Relaxed structures: P63/mmc Ti2GaC(0001) on P63/mmc MoS2(0001)

1 cell of Ti2GaC(0001) on 1 of MoS2(0001), with [2-1-10] along [11-20]; the film is strained by +3.6% and +3.6% in the plane and −1.7% along its normal. The learned potential PET-MAD placed the film on the substrate, for up to three pairs of terminations. DFT then relaxed up to 6 Å on each side of the interface, with the rest of the substrate held and the rest of the film rigid, and the same atoms of each slab alone.

The interface (2 C, 2 Ga, 4 Mo, 8 S and 4 Ti atoms), relaxed in r2SCAN+rVV10:
20
Lattice="3.1748 0 0 -1.5874 2.7494 0 0 0 48" pbc="T T F"
S 1.586 0.918 6.909
Mo -0.002 1.833 8.465
S 1.585 0.918 10.021
S 0 1.833 13.07
Mo 1.587 0.916 14.626
S 0 1.833 16.182
S 1.587 0.916 19.271
Mo 0 1.833 20.827
S 1.587 0.916 22.383
S -0.004 1.839 25.467
Mo 1.587 0.921 27.001
S 0 1.837 28.671
Ti 1.597 0.915 30.303
C 0.004 0.002 31.486
Ti 0.003 1.836 32.556
Ga 1.599 0.915 34.706
Ti 0.008 1.831 36.834
C -1.578 2.747 37.954
Ti 1.596 0.915 39.08
Ga 0.012 1.831 41.161

The strained slab of P63/mmc Ti2GaC(0001) alone (2 C, 2 Ga and 4 Ti atoms), relaxed in r2SCAN+rVV10:
8
Lattice="3.1748 0 0 -1.5874 2.7494 0 0 0 24" pbc="T T F"
Ti 1.601 0.917 6.601
C 0.012 0.002 7.637
Ti 0.013 1.834 8.8
Ga 1.597 0.921 10.93
Ti 0.006 1.837 13.058
C 0.006 0.004 14.178
Ti 1.594 0.921 15.304
Ga 0.01 1.837 17.385
